Relaxed structures from a DFT study of these cases:
- an O vacancy with added N near the interface of amorphous SiO2 on amorphous InGaZnO4
- an O vacancy near the interface of amorphous SiO2 on amorphous InGaZnO4

They can include metastable forms and reference structures, such as a clean host or a free molecule. Learned potentials proposed many of the starting structures, and made any amorphous part.

A periodic cell (Ga20In20NO149Si35Zn20, charge +2, net moment 1 μB), relaxed in r2SCAN:
245
Lattice="11 0 0 0 11 0 0 0 26.3236" pbc="T T T"
O 6.851 4.559 0.038
Si 9.261 10.115 0.108
O 7.563 10.003 0.207
O 6.658 1.918 0.394
O 4.552 10.333 0.376
O 9.712 0.573 0.495
Zn 0.48 5.8 0.514
Zn 8.798 2.176 0.579
O 4.592 3.804 0.582
O 1.516 7.506 0.556
Ga 6.214 0.194 0.734
O 2.054 2.585 0.742
In 5.386 5.834 0.913
O 1.879 10.459 0.87
O 9.598 6.03 1.04
O 6.721 7.438 1.165
O 9.952 9.071 1.183
Ga 0.813 8.828 1.882
Zn 2.986 3.937 1.958
In 8.7 7.546 2.007
O 9.066 3.335 2.103
In 1.794 1.111 2.205
O 1.078 4.851 2.224
Zn 4.457 9.534 2.447
O 6.035 10.913 2.531
O 4.305 5.511 2.692
Ga 10.66 3.764 2.848
O 2.534 8.546 2.826
O 5.989 2.957 3.144
O 10.789 7.639 3.204
O 3.428 0.018 3.305
O 0.593 10.319 3.279
O 0.442 2.179 3.409
O 3.15 2.584 3.405
Zn 7.861 2.683 3.403
Zn 3.568 7.099 3.648
Ga 5.564 4.613 3.771
Zn 0.754 6.081 3.845
O 8.085 8.55 3.764
Zn 7.443 10.366 3.764
In 5.016 1.288 3.946
O 7.036 5.75 3.983
O 8.532 0.967 4.068
O 4.986 8.43 4.077
Ga 2.202 9.92 4.148
O 10.229 4.779 4.442
In 10.575 0.69 4.648
Zn 6.59 7.515 4.641
O 2.365 6.272 4.939
In 9.861 8.395 4.956
Ga 2.499 2.227 5.109
O 6.295 10.959 5.317
O 4.797 4.677 5.43
O 1.655 0.593 5.455
O 7.344 3.263 5.503
In 8.306 5.131 5.566
O 2.671 9.112 5.704
O 4.201 1.842 5.864
Zn 5.033 9.42 5.85
O 1.799 3.658 6.045
O 9.66 10.186 5.963
In 7.891 1.269 6.137
Zn 10.857 3.839 6.075
O 10.084 2.05 6.197
Ga 3.116 4.983 6.193
O 0.203 7.297 6.185
O 8.592 7.141 6.278
Ga 1.99 7.595 6.498
Ga 5.683 3.591 6.706
O 6.073 7.854 6.703
O 9.531 4.804 7.341
In 2.202 10.553 7.294
O 3.143 6.434 7.391
O 6.246 1.979 7.517
O 4.356 10.22 7.51
Ga 4.669 1.047 7.626
O 6.706 4.965 7.613
Ga 10.135 6.749 7.619
O 4.039 4.04 7.742
Ga 7.582 8.208 7.7
Zn 10.996 1.884 7.965
Zn 5.183 6.414 7.951
Zn 9.841 10.223 7.979
O 1.755 8.652 8.21
O 0.511 0.099 8.325
N 8.476 0.909 8.417
O 2.959 1.375 8.362
O 9.307 8.302 8.444
O 9.079 2.121 8.555
Ga 8.025 4.057 8.635
Ga 2.737 3.19 8.687
O 0.896 3.376 8.83
O 0.421 6.204 8.837
O 6.989 9.188 9.21
In 2.337 7.023 9.445
O 4.547 7.5 9.446
Ga 6.964 1.141 9.646
In 4.868 9.501 9.611
O 5.21 0.602 9.668
Ga 10.865 4.674 9.705
O 7.004 3.037 9.886
O 9.008 4.918 9.941
Zn 1.053 9.631 9.949
O 3.508 3.086 10.418
O 10.286 10.273 10.463
O 2.985 10.036 10.603
Zn 5.347 3.793 10.663
O 6.203 5.646 10.691
O 3.295 5.712 10.7
In 3.207 1.054 10.841
In 8.487 9.242 10.761
O 7.888 0.564 11.153
O 1.405 8.062 11.158
O 9.945 2.557 11.335
O 0.615 4.938 11.347
Ga 7.959 5.72 11.324
Ga 4.768 6.627 11.35
Ga 10.547 0.812 11.526
Zn 2.477 4.255 11.619
O 8.97 7.216 11.609
O 1.311 1.355 11.777
In 7.971 2.644 11.923
O 4.796 8.392 12.025
O 5.805 2.467 12.179
In 0.289 6.816 12.412
O 7.554 9.253 12.637
Zn 10.865 3.737 12.698
O 7.699 4.567 12.728
In 2.763 8.887 12.747
O 3.673 1.085 12.917
O 4.572 5.586 13.113
O 9.972 10.921 13.102
Zn 7.947 0.102 13.239
Si 5.184 1.488 13.395
O 2.246 6.869 13.45
O 5.977 0.065 13.484
O 2.36 4.169 13.51
Ga 5.795 9.129 13.502
O 10.297 5.427 13.625
Zn 8.559 7.837 13.578
O 10.463 8.345 13.617
O 1.391 10.203 13.772
In 1.819 1.49 13.909
O 8.278 1.932 13.958
In 6.022 4.226 14.035
Si 3.11 5.561 13.95
Si 10.815 9.867 14.035
O 10.905 2.47 14.121
O 6.713 7.795 14.501
O 4.112 9.213 14.479
O 5.245 2.455 14.659
Si 9.491 2.424 14.943
Si 9.8 5.365 15.167
O 9.107 3.931 15.422
O 8.714 6.588 15.377
O 3.453 5.64 15.522
O 10.241 10.039 15.541
O 6.393 5.33 15.635
Si 7.078 6.746 15.707
O 2.256 1.861 15.812
O 0.068 5.565 16.124
Si 4.108 9.643 16.078
O 9.69 1.496 16.235
O 5.392 10.605 16.247
O 2.767 10.403 16.542
O 7.881 10.684 16.625
Si 9.472 10.947 16.647
O 4.411 3.702 17.018
Si 3.625 5.097 17.046
O 4.333 8.383 17.042
Si 2.521 0.937 17.084
O 6.772 7.377 17.156
Si 6.482 0.167 17.295
O 6.324 1.776 17.418
Si 0.587 5.436 17.643
O 2.128 4.946 17.666
Si 4.963 2.51 17.941
Si 5.33 7.457 17.917
O 3.808 1.379 17.978
O 4.522 6.064 17.997
O 1.283 0.989 18.113
O 10.053 10.648 18.113
O 0.474 6.926 18.28
O 10.624 4.427 18.468
O 6.322 10.544 18.785
Si 10.986 0.654 18.985
O 10.088 1.968 19.276
O 5.29 3.102 19.418
O 5.707 8.063 19.378
O 2.489 8.023 19.622
Si 1.02 7.338 19.732
Si 10.357 3.478 19.751
Si 5.749 9.596 19.951
O 4.202 9.9 20.34
O 0.41 10.988 20.382
O 3.104 4.151 20.454
O 0.041 8.384 20.487
O 9.098 4.017 20.645
O 1.151 5.998 20.618
O 0.663 3.445 20.703
Si 4.672 3.876 20.675
O 5.34 5.339 20.923
Si 3.227 8.736 20.883
Si 1.711 4.58 21.12
Si 0.547 9.692 21.316
O 6.563 9.776 21.335
O 3.986 7.586 21.748
O 2.081 9.435 21.784
O 4.877 3.003 22.024
Si 4.999 6.385 22.106
Si 8.773 3.94 22.224
O 7.473 3.033 22.519
O 6.415 7.021 22.526
O 1.871 4.73 22.723
O 10.705 9.912 22.661
Si 6.622 10.383 22.85
O 5.968 0.857 22.941
O 8.508 5.415 22.9
O 8.859 8.062 22.856
Si 6.035 2.457 22.998
O 10.1 3.409 22.987
Si 7.851 6.862 23.199
O 8.205 10.606 23.157
O 4.349 5.541 23.365
Si 9.357 9.514 23.404
Si 2.892 5.055 23.913
O 5.943 9.447 23.977
O 5.718 2.956 24.519
Si 10.513 3.435 24.548
O 0.675 2.343 24.819
O 2.922 3.688 24.805
O 2.365 6.333 24.797
O 7.628 6.878 24.83
O 9.644 9.47 24.998
O 2.92 0.927 25.232
O 10.864 4.922 25.161
O 2.772 9.114 25.16
O 9.077 3.181 25.31
Si 2.171 2.39 25.447
In 6.286 8.387 25.642
In 8.698 5.259 25.707
Si 2.732 7.588 25.757
Si 3.014 10.488 26.005
Si 5.892 3.247 26.09
O 4.298 7.346 26.252

A periodic cell (Ga20In20NO149Si35Zn20, charge +4, net moment 1 μB), relaxed in r2SCAN:
245
Lattice="11 0 0 0 11 0 0 0 26.3236" pbc="T T T"
O 6.885 4.522 0.012
Si 9.307 10.037 0.113
O 7.608 9.936 0.193
Zn 8.931 2.075 0.337
O 4.608 10.245 0.292
O 6.749 1.864 0.411
Zn 0.434 5.741 0.514
O 1.517 7.419 0.518
O 9.787 0.475 0.557
O 4.662 3.678 0.601
Ga 6.248 0.127 0.672
O 2.087 2.482 0.764
In 5.368 5.771 0.847
O 1.929 10.36 0.873
O 9.534 5.976 0.978
O 6.58 7.465 1.142
O 9.972 8.983 1.191
In 8.573 7.51 1.843
Ga 0.85 8.7 1.83
O 9.174 3.196 1.937
Zn 3.012 3.83 1.934
In 1.8 0.981 2.217
O 1.07 4.703 2.19
Zn 4.57 9.408 2.48
O 6.046 10.868 2.479
O 4.27 5.396 2.625
Ga 10.709 3.569 2.812
O 2.677 8.416 2.759
Zn 7.87 2.365 2.946
O 10.925 7.483 3.1
O 6.087 2.842 3.264
O 0.644 10.183 3.324
O 3.446 10.916 3.322
O 0.458 2.012 3.457
O 3.191 2.515 3.483
O 8.115 8.522 3.642
Ga 5.519 4.522 3.722
Zn 3.684 6.985 3.667
Zn 7.433 10.295 3.714
O 6.978 5.651 3.84
Zn 0.806 5.911 3.762
In 4.985 1.212 3.933
O 8.576 0.907 4.094
Ga 2.27 9.713 4.069
O 5.1 8.295 4.174
O 10.273 4.493 4.454
In 10.626 0.571 4.759
Zn 6.781 7.417 4.769
In 9.895 8.207 4.753
O 2.349 6.219 4.905
Ga 2.553 2.199 5.201
O 6.237 10.929 5.218
In 8.333 4.909 5.251
O 4.683 4.687 5.354
O 1.653 0.634 5.603
O 2.695 9.059 5.692
O 7.125 3.29 5.838
O 8.612 6.876 5.861
Zn 5.075 9.366 5.887
In 7.717 1.323 6.018
O 4.345 1.912 5.973
O 9.986 9.908 5.975
O 1.733 3.606 6.088
O 0.169 7.211 6.141
Zn 10.784 3.598 6.189
Ga 3.038 4.957 6.201
Ga 1.973 7.505 6.396
O 9.895 1.854 6.478
Ga 5.495 3.681 6.711
O 6.213 7.951 6.842
O 9.287 4.644 7.297
In 2.245 10.476 7.317
O 3.15 6.426 7.371
Ga 9.986 6.456 7.399
N 8.342 10.49 7.403
O 4.36 10.154 7.569
Ga 4.635 0.979 7.677
O 3.892 3.951 7.727
O 6.361 5.117 7.692
Zn 10.705 9.157 7.707
O 6.437 1.475 7.767
Zn 5.098 6.618 7.979
Ga 7.515 8.399 8.009
Zn 10.906 1.548 8.136
O 1.585 8.532 8.053
O 2.874 1.315 8.315
O 9.258 7.957 8.301
O 8.863 10.937 8.347
O 0.501 10.811 8.461
Ga 7.79 4.442 8.605
O 0.397 5.976 8.604
Ga 2.567 3.098 8.654
O 0.685 3.182 8.85
In 2.195 6.971 9.4
O 4.367 7.628 9.479
Ga 6.671 1.363 9.637
O 6.962 9.165 9.573
Ga 10.75 4.627 9.684
O 4.978 0.661 9.813
O 6.962 3.206 9.768
O 8.922 5.106 9.901
In 4.825 9.56 9.89
Zn 0.98 9.8 10.229
O 3.392 3.144 10.364
Zn 5.233 3.957 10.624
O 3.254 5.742 10.7
O 6.152 5.771 10.682
O 2.875 10.128 10.821
O 10.313 10.478 10.845
O 7.783 0.693 10.869
In 3.133 1.162 11.002
O 1.315 8.053 11.042
In 8.431 9.613 11.085
O 9.821 2.648 11.35
O 0.494 5.04 11.312
Ga 7.904 5.871 11.342
Ga 4.697 6.732 11.335
Zn 2.325 4.308 11.568
O 8.837 7.403 11.699
Ga 10.599 1.02 11.854
O 1.301 1.735 11.924
O 5.725 2.515 12.049
In 7.861 2.596 11.963
O 4.843 8.536 12.008
In 0.213 6.966 12.411
Zn 10.568 3.953 12.658
O 7.696 4.603 12.663
In 2.752 8.99 12.816
O 3.616 1.257 13.042
O 7.641 9.557 13.009
O 4.573 5.722 13.09
O 9.928 0.161 13.395
Si 5.155 1.652 13.383
O 2.229 6.946 13.407
O 5.948 0.246 13.533
O 2.394 4.251 13.492
O 10.441 8.503 13.629
Ga 5.808 9.245 13.56
O 10.216 5.622 13.66
Zn 8.557 7.93 13.67
O 1.388 10.285 13.694
Si 3.125 5.668 13.933
In 1.914 2.118 14.023
In 6.079 4.444 14.042
Zn 7.888 0.221 14.084
O 8.236 2.144 14.071
O 10.856 2.746 14.113
Si 10.857 9.998 14.111
O 6.631 7.737 14.412
O 4.128 9.269 14.494
O 5.252 2.686 14.584
Si 9.501 2.631 15.015
Si 9.803 5.556 15.238
O 9.123 4.121 15.534
O 3.482 5.698 15.496
O 8.706 6.769 15.465
O 6.455 5.389 15.731
Si 7.049 6.85 15.728
O 10.393 10.104 15.671
O 2.136 2.11 15.986
O 0.114 5.767 16.123
Si 4.088 9.75 16.084
O 9.78 1.621 16.23
O 5.449 10.616 16.219
O 2.782 10.607 16.437
O 7.928 10.862 16.377
Si 9.55 0.073 16.654
O 4.444 3.771 17.024
Si 3.643 5.157 17.033
Si 2.488 1.063 17.141
O 6.679 7.594 17.094
O 4.218 8.523 17.107
Si 6.535 0.222 17.241
O 6.326 1.817 17.374
O 2.143 4.992 17.63
Si 0.631 5.565 17.644
Si 4.989 2.574 17.947
Si 5.264 7.581 17.914
O 3.811 1.463 18.006
O 4.517 6.159 17.96
O 1.268 0.941 18.185
O 9.922 10.79 18.177
O 0.61 7.036 18.313
O 10.612 4.58 18.429
O 6.489 10.546 18.708
Si 10.93 0.745 19.046
O 10.079 2.106 19.239
O 5.387 3.157 19.407
O 5.715 8.125 19.372
O 2.627 8.148 19.645
Si 10.352 3.617 19.706
Si 1.179 7.423 19.764
Si 5.875 9.656 19.926
O 3.142 4.062 20.396
O 4.355 10.029 20.362
O 0.284 0.082 20.46
O 0.18 8.443 20.523
O 0.672 3.547 20.622
O 9.118 4.164 20.633
O 1.358 6.071 20.628
Si 4.718 3.911 20.657
O 5.27 5.423 20.884
Si 3.341 8.889 20.905
Si 1.788 4.59 21.075
Si 0.614 9.779 21.343
O 6.737 9.796 21.282
O 2.182 9.647 21.741
O 4.051 7.722 21.809
O 4.962 3.068 22.018
Si 5 6.449 22.102
Si 8.833 3.987 22.21
O 7.553 3.056 22.495
O 6.458 7.007 22.499
O 1.939 4.63 22.686
O 10.806 9.887 22.723
O 6.061 0.869 22.84
Si 6.723 10.399 22.803
O 10.196 3.444 22.905
O 8.903 8.06 22.854
Si 6.118 2.463 22.957
O 8.551 5.415 23.006
Si 7.874 6.886 23.211
O 8.292 10.61 23.191
O 4.362 5.575 23.357
Si 9.431 9.498 23.417
Si 2.92 5.016 23.887
O 5.988 9.476 23.909
O 5.798 2.883 24.508
Si 10.575 3.426 24.472
O 2.317 6.289 24.725
O 0.711 2.325 24.814
O 2.957 3.669 24.835
O 7.613 6.915 24.839
O 9.716 9.416 25.011
O 10.882 4.892 25.143
O 2.763 9.058 25.127
O 2.936 0.874 25.233
O 9.097 3.146 25.155
Si 2.208 2.347 25.449
In 8.703 5.225 25.58
In 6.192 8.384 25.574
Si 2.71 7.52 25.691
Si 3.041 10.421 25.977
Si 5.962 3.181 26.074
O 4.277 7.254 26.157

A periodic cell (Ga20In20NO149Si35Zn20, charge +2, net moment 1 μB), relaxed in r2SCAN:
245
Lattice="11 0 0 0 11 0 0 0 26.3236" pbc="T T T"
O 6.879 4.521 0.011
Si 9.316 10.039 0.111
O 7.618 9.934 0.172
O 4.676 10.241 0.17
O 6.734 1.86 0.381
Zn 8.88 2.094 0.446
O 9.78 0.492 0.513
O 1.523 7.422 0.513
O 4.647 3.692 0.579
Zn 0.431 5.74 0.574
Ga 6.262 0.124 0.683
O 2.113 2.463 0.753
O 2.004 10.363 0.839
In 5.38 5.765 0.896
O 9.524 5.985 0.988
O 6.581 7.469 1.154
O 9.98 8.986 1.188
In 8.576 7.524 1.859
Ga 0.889 8.689 1.857
O 9.132 3.199 2.035
Zn 3.017 3.816 1.96
In 1.841 0.956 2.215
O 1.072 4.685 2.204
O 6.055 10.811 2.469
Zn 4.624 9.361 2.585
O 4.299 5.357 2.661
Ga 10.716 3.548 2.842
O 2.721 8.399 2.778
Zn 7.874 2.374 3.141
O 10.978 7.44 3.079
O 6.044 2.808 3.178
O 0.706 10.179 3.227
O 3.483 10.887 3.316
O 0.457 1.974 3.432
O 3.159 2.48 3.459
Zn 3.713 6.959 3.693
O 8.145 8.501 3.659
Zn 7.434 10.264 3.748
Ga 5.56 4.478 3.767
O 7.002 5.628 3.854
Zn 0.825 5.87 3.851
In 4.989 1.195 3.969
O 8.583 0.849 4.127
Ga 2.282 9.722 4.09
O 5.142 8.237 4.203
O 10.323 4.467 4.48
In 10.633 0.545 4.745
In 9.95 8.136 4.745
Zn 6.829 7.39 4.84
O 2.432 6.144 4.914
Ga 2.533 2.165 5.188
O 6.204 10.893 5.207
In 8.375 4.875 5.266
O 4.756 4.541 5.41
O 1.672 0.56 5.543
O 7.215 3.199 5.681
O 2.723 9.006 5.687
O 8.634 6.849 5.847
O 10.224 9.826 5.845
Zn 5.077 9.345 5.911
O 4.239 1.786 5.951
In 7.759 1.21 6.12
O 1.766 3.572 6.125
O 0.213 6.985 6.058
Ga 3.124 4.907 6.24
Zn 10.821 3.596 6.252
Ga 1.967 7.459 6.395
O 9.944 1.848 6.472
Ga 5.61 3.54 6.787
O 6.253 7.98 6.86
O 9.314 4.652 7.329
In 2.228 10.452 7.295
O 3.184 6.418 7.376
Ga 10 6.499 7.42
O 4.352 10.158 7.595
N 8.005 10.628 7.552
Ga 4.609 0.991 7.726
O 6.233 1.879 7.704
O 3.906 3.901 7.744
O 6.4 5.062 7.689
Zn 10.559 9.338 7.701
Ga 7.558 8.726 7.935
Zn 5.185 6.646 7.971
O 1.51 8.523 8.007
Zn 10.736 1.52 8.206
O 9.26 8.022 8.257
O 2.866 1.274 8.422
O 0.506 10.843 8.466
Ga 2.531 3.084 8.619
Ga 7.839 4.46 8.619
O 0.39 5.99 8.644
O 8.343 0.232 8.722
O 0.652 3.167 8.848
In 2.197 6.993 9.369
O 4.362 7.626 9.466
Ga 6.901 1.293 9.596
Ga 10.754 4.617 9.706
O 6.93 8.996 9.666
O 5.157 0.643 9.772
O 7.083 3.172 9.8
O 8.933 5.144 9.928
In 4.859 9.553 9.884
Zn 1 9.81 10.177
O 3.404 3.156 10.34
Zn 5.256 3.92 10.546
O 3.231 5.764 10.69
O 6.145 5.758 10.664
O 2.908 10.146 10.785
O 10.333 10.502 10.807
In 3.16 1.17 10.92
In 8.446 9.658 10.947
O 1.339 8.094 11.048
O 7.756 0.779 11.185
O 9.876 2.732 11.302
O 0.521 5.066 11.315
Ga 7.898 5.954 11.319
Ga 4.684 6.732 11.301
Zn 2.355 4.312 11.554
O 8.922 7.418 11.687
Ga 10.591 1.064 11.775
O 1.312 1.725 11.881
In 7.893 2.804 11.898
O 4.803 8.522 12.015
O 5.731 2.672 12.124
In 0.163 6.995 12.358
Zn 10.675 3.966 12.684
O 7.694 4.744 12.697
In 2.728 8.987 12.784
O 7.589 9.518 12.855
O 3.627 1.301 12.973
O 4.533 5.741 13.089
O 9.95 0.199 13.332
Si 5.152 1.693 13.374
O 2.184 6.958 13.412
O 5.916 0.264 13.488
Zn 7.904 0.334 13.51
O 2.364 4.251 13.483
Ga 5.789 9.277 13.528
Zn 8.549 7.991 13.637
O 10.438 8.538 13.618
O 10.255 5.628 13.667
O 1.393 10.319 13.699
Si 3.082 5.68 13.919
In 1.905 2.062 13.972
O 8.231 2.198 13.992
In 6.022 4.431 13.993
O 10.857 2.73 14.124
Si 10.849 10.036 14.085
O 6.647 7.828 14.437
O 4.109 9.307 14.48
O 5.225 2.672 14.626
Si 9.469 2.627 14.984
Si 9.787 5.555 15.219
O 8.693 6.769 15.442
O 9.106 4.121 15.513
O 3.429 5.705 15.492
O 10.364 10.144 15.634
O 6.407 5.425 15.664
Si 7.038 6.868 15.702
O 2.166 2.102 15.935
O 0.077 5.752 16.144
Si 4.081 9.771 16.069
O 9.695 1.626 16.216
O 5.422 10.656 16.227
O 2.765 10.601 16.466
O 7.913 10.793 16.536
Si 9.508 0.072 16.648
O 4.441 3.796 17.022
Si 3.617 5.168 17.02
Si 2.499 1.085 17.118
O 6.68 7.559 17.107
O 4.224 8.528 17.076
Si 6.517 0.233 17.26
O 6.336 1.84 17.373
O 2.123 4.98 17.637
Si 0.608 5.545 17.651
Si 4.996 2.592 17.926
Si 5.254 7.585 17.897
O 3.819 1.482 17.986
O 4.479 6.176 17.956
O 10 10.786 18.146
O 1.29 1.038 18.181
O 0.587 7.02 18.319
O 10.605 4.561 18.461
O 6.383 10.599 18.747
Si 10.962 0.752 19.028
O 10.071 2.084 19.275
O 5.383 3.164 19.396
O 5.679 8.141 19.362
Si 10.348 3.597 19.735
O 2.602 8.13 19.662
Si 1.153 7.407 19.769
Si 5.824 9.664 19.938
O 0.348 0.065 20.427
O 3.134 4.058 20.398
O 4.31 10.012 20.416
O 0.15 8.428 20.523
O 1.329 6.053 20.629
O 0.669 3.525 20.651
Si 4.712 3.899 20.652
O 9.121 4.149 20.668
O 5.267 5.408 20.884
Si 3.314 8.852 20.936
Si 1.782 4.58 21.084
Si 0.598 9.765 21.337
O 6.714 9.796 21.278
O 4.035 7.683 21.819
O 2.148 9.586 21.783
O 4.961 3.043 22.002
Si 5.003 6.423 22.111
Si 8.829 3.975 22.246
O 7.546 3.039 22.507
O 6.464 6.984 22.483
O 1.943 4.639 22.689
O 10.761 9.91 22.691
Si 6.7 10.379 22.807
O 6.042 0.854 22.863
O 8.897 8.05 22.862
Si 6.106 2.451 22.966
O 10.181 3.432 22.953
O 8.542 5.407 23.031
Si 7.862 6.882 23.234
O 8.266 10.598 23.197
O 4.374 5.546 23.36
Si 9.413 9.494 23.423
Si 2.924 5.009 23.897
O 5.981 9.416 23.877
O 5.781 2.9 24.5
Si 10.569 3.414 24.524
O 2.329 6.289 24.718
O 0.716 2.314 24.821
O 2.957 3.655 24.82
O 7.593 6.919 24.853
O 9.73 9.415 25.004
O 2.791 9.041 25.099
O 2.955 0.871 25.184
O 9.104 3.136 25.223
O 10.889 4.885 25.176
Si 2.219 2.33 25.447
In 8.7 5.227 25.603
In 6.157 8.406 25.606
Si 2.72 7.516 25.696
Si 3.089 10.417 25.936
Si 5.95 3.185 26.074
O 4.279 7.232 26.17

A periodic cell (Ga20In20NO149Si35Zn20, charge +3), relaxed in r2SCAN:
245
Lattice="11 0 0 0 11 0 0 0 26.3236" pbc="T T T"
O 6.893 4.516 0.015
Si 9.32 10.03 0.121
O 7.622 9.93 0.188
O 4.664 10.232 0.204
O 6.752 1.856 0.399
Zn 8.921 2.08 0.389
O 9.796 0.474 0.546
O 1.52 7.412 0.52
O 4.663 3.678 0.585
Zn 0.431 5.726 0.561
Ga 6.265 0.12 0.684
O 2.102 2.471 0.747
In 5.381 5.76 0.878
O 1.99 10.36 0.852
O 9.526 5.971 0.976
O 6.577 7.465 1.151
O 9.979 8.971 1.194
In 8.573 7.505 1.848
Zn 3.016 3.815 1.944
Ga 0.868 8.669 1.862
O 9.171 3.178 1.994
In 1.829 0.958 2.203
O 1.072 4.68 2.212
Zn 4.598 9.357 2.542
O 6.048 10.819 2.477
O 4.292 5.354 2.65
Ga 10.726 3.534 2.846
O 2.692 8.391 2.782
Zn 7.88 2.343 3.033
O 10.947 7.431 3.092
O 6.073 2.801 3.225
O 0.669 10.152 3.267
O 3.469 10.878 3.312
O 3.167 2.473 3.446
O 0.479 1.97 3.467
O 8.127 8.492 3.649
Zn 3.693 6.952 3.68
Zn 7.426 10.256 3.741
Ga 5.541 4.473 3.755
Zn 0.807 5.868 3.838
In 4.988 1.181 3.946
O 6.993 5.609 3.854
O 8.576 0.854 4.103
Ga 2.272 9.717 4.093
O 5.126 8.238 4.182
O 10.309 4.448 4.489
In 10.617 0.518 4.747
In 9.921 8.156 4.747
Zn 6.81 7.378 4.808
O 2.412 6.128 4.915
Ga 2.501 2.138 5.156
O 6.22 10.892 5.231
In 8.359 4.859 5.259
O 4.742 4.549 5.403
O 1.659 0.52 5.537
O 2.724 8.987 5.684
O 7.187 3.207 5.79
O 8.623 6.835 5.84
O 4.239 1.791 5.911
Zn 5.061 9.332 5.891
O 10.053 9.843 5.928
In 7.76 1.225 6.082
O 1.759 3.542 6.127
O 0.197 7.044 6.065
Ga 3.109 4.876 6.23
Zn 10.809 3.57 6.257
Ga 1.979 7.428 6.384
O 9.942 1.823 6.467
Ga 5.589 3.576 6.796
O 6.236 7.973 6.845
O 9.289 4.637 7.329
In 2.209 10.412 7.299
O 3.183 6.377 7.379
Ga 9.985 6.462 7.391
N 8.193 10.584 7.511
Ga 4.533 0.984 7.631
O 4.346 10.144 7.588
O 6.232 1.747 7.749
O 3.91 3.855 7.747
O 6.372 5.104 7.684
Zn 10.642 9.189 7.719
Ga 7.56 8.644 7.924
Zn 5.151 6.662 7.966
O 1.54 8.475 7.999
Zn 10.75 1.463 8.203
O 2.799 1.261 8.312
O 9.247 7.959 8.275
O 0.496 10.769 8.497
O 8.831 10.964 8.491
Ga 2.498 3.05 8.606
Ga 7.801 4.499 8.628
O 0.405 5.955 8.599
O 0.614 3.136 8.836
In 2.205 6.944 9.378
O 4.339 7.64 9.474
Ga 6.568 1.471 9.626
O 6.92 9.124 9.6
Ga 10.748 4.612 9.674
O 4.937 0.668 9.826
O 6.934 3.289 9.807
O 8.934 5.118 9.933
In 4.814 9.574 9.869
Zn 0.954 9.793 10.236
O 3.323 3.127 10.333
Zn 5.137 4.043 10.561
O 3.315 5.703 10.678
O 6.165 5.828 10.681
O 7.729 0.773 10.81
O 2.85 10.13 10.842
O 10.317 10.504 10.911
In 3.102 1.163 11.005
O 1.309 8.037 11.008
In 8.401 9.699 10.99
O 0.496 5.049 11.302
Ga 7.911 5.918 11.341
Ga 4.704 6.774 11.323
O 9.812 2.663 11.371
Zn 2.312 4.311 11.554
O 8.885 7.423 11.701
Ga 10.593 1.048 11.899
In 7.833 2.665 11.918
O 1.29 1.761 11.956
O 5.691 2.579 12.045
O 4.83 8.566 12.005
In 0.159 6.996 12.37
Zn 10.567 3.975 12.657
O 7.701 4.654 12.669
In 2.74 9.002 12.808
O 7.627 9.607 12.928
O 3.608 1.282 13.047
O 4.569 5.774 13.094
O 9.93 0.191 13.449
Si 5.144 1.695 13.373
O 2.209 6.968 13.389
O 5.946 0.29 13.524
O 2.403 4.275 13.482
Ga 5.804 9.297 13.527
Zn 8.551 8.002 13.631
O 10.231 5.638 13.662
O 10.441 8.522 13.655
O 1.388 10.297 13.709
Si 3.115 5.702 13.919
Zn 7.899 0.262 14.009
In 1.916 2.158 14.03
O 8.229 2.184 14.044
In 6.067 4.473 14.011
O 10.854 2.778 14.126
Si 10.862 10.013 14.138
O 6.66 7.823 14.409
O 4.127 9.301 14.483
O 5.243 2.72 14.584
Si 9.485 2.658 15.005
Si 9.795 5.579 15.23
O 9.107 4.147 15.532
O 3.455 5.725 15.49
O 8.706 6.794 15.457
O 6.425 5.45 15.69
Si 7.053 6.896 15.705
O 10.412 10.122 15.703
O 2.126 2.135 15.995
O 0.101 5.777 16.13
Si 4.086 9.777 16.07
O 9.755 1.646 16.225
O 5.442 10.646 16.213
O 2.781 10.63 16.439
O 7.926 10.87 16.382
Si 9.542 0.097 16.655
O 4.445 3.797 17.018
Si 3.637 5.18 17.021
Si 2.485 1.085 17.143
O 6.681 7.62 17.084
O 4.217 8.548 17.092
Si 6.536 0.242 17.23
O 6.327 1.839 17.362
O 2.141 5.003 17.63
Si 0.629 5.576 17.644
Si 4.991 2.596 17.935
O 4.511 6.185 17.946
Si 5.264 7.604 17.897
O 3.81 1.488 18.003
O 1.27 0.958 18.195
O 9.912 10.822 18.183
O 0.619 7.051 18.309
O 10.613 4.599 18.445
O 6.481 10.571 18.701
Si 10.928 0.761 19.052
O 10.081 2.124 19.256
O 5.398 3.17 19.396
O 5.712 8.146 19.358
O 2.64 8.165 19.64
Si 10.355 3.636 19.721
Si 1.196 7.432 19.758
Si 5.881 9.673 19.917
O 3.147 4.041 20.395
O 4.364 10.044 20.37
O 0.283 0.085 20.462
O 0.194 8.444 20.522
O 0.675 3.559 20.633
O 1.388 6.076 20.611
Si 4.726 3.908 20.653
O 9.127 4.183 20.654
O 5.258 5.428 20.873
Si 3.353 8.899 20.906
Si 1.803 4.594 21.073
Si 0.62 9.782 21.344
O 6.756 9.809 21.264
O 2.19 9.656 21.738
O 4.062 7.729 21.804
O 4.984 3.062 22.008
Si 5.007 6.451 22.098
Si 8.843 3.992 22.232
O 7.567 3.05 22.497
O 6.475 6.993 22.473
O 1.952 4.647 22.68
O 10.816 9.877 22.724
O 6.074 0.862 22.846
Si 6.741 10.391 22.796
O 10.202 3.448 22.927
O 8.911 8.054 22.864
Si 6.131 2.457 22.96
O 8.553 5.413 23.036
Si 7.87 6.89 23.227
O 8.31 10.609 23.179
O 4.373 5.577 23.351
Si 9.442 9.492 23.425
Si 2.932 5.018 23.889
O 6.021 9.437 23.877
O 5.808 2.889 24.503
Si 10.585 3.418 24.497
O 2.329 6.287 24.724
O 0.727 2.315 24.802
O 2.97 3.66 24.815
O 7.594 6.92 24.848
O 9.73 9.414 25.013
O 2.784 9.042 25.111
O 2.961 0.87 25.2
O 9.112 3.133 25.184
O 10.896 4.882 25.166
Si 2.226 2.336 25.438
In 8.706 5.223 25.58
In 6.167 8.401 25.594
Si 2.716 7.513 25.7
Si 3.08 10.415 25.948
Si 5.968 3.178 26.075
O 4.278 7.237 26.173
